Relaxed structures: NaBa2O6At

In NaBa2O6At, a fraction x of the Ba atoms was replaced by Sr. Every composition used one cell of 10 atoms with 2 of these sites, and the atoms and the lattice relaxed.

NaBa2O6At (Fm-3m), relaxed in PBEsol (VASP):
{"group": "Fm-3m", "cell": {"a": 8.458}, "sites": [["At", "4b", 0, 0, 0.5], ["Ba", "8c", 0.25, 0.25, 0.25], ["Na", "4a", 0, 0, 0], ["O", "24e", 0, 0, 0.2655]]}

NaBaSrO6At (F-43m), relaxed in r2SCAN (VASP):
{"group": "F-43m", "cell": {"a": 8.391}, "sites": [["At", "4b", 0, 0, 0.5], ["Ba", "4d", 0.25, 0.25, 0.75], ["Na", "4a", 0, 0, 0], ["O", "24f", 0, 0, 0.265], ["Sr", "4c", 0.25, 0.25, 0.25]]}

NaBaSrO6At (F-43m), relaxed in HSE06 (VASP):
{"group": "F-43m", "cell": {"a": 8.4}, "sites": [["At", "4b", 0, 0, 0.5], ["Ba", "4d", 0.25, 0.25, 0.75], ["Na", "4a", 0, 0, 0], ["O", "24f", 0, 0, 0.2672], ["Sr", "4c", 0.25, 0.25, 0.25]]}

NaSr2O6At (Fm-3m), relaxed in r2SCAN (VASP):
{"group": "Fm-3m", "cell": {"a": 8.285}, "sites": [["At", "4b", 0, 0, 0.5], ["Na", "4a", 0, 0, 0], ["O", "24e", 0, 0, 0.2631], ["Sr", "8c", 0.25, 0.25, 0.25]]}

NaSr2O6At (Fm-3m), relaxed in HSE06 (VASP):
{"group": "Fm-3m", "cell": {"a": 8.295}, "sites": [["At", "4b", 0, 0, 0.5], ["Na", "4a", 0, 0, 0], ["O", "24e", 0, 0, 0.2652], ["Sr", "8c", 0.25, 0.25, 0.25]]}
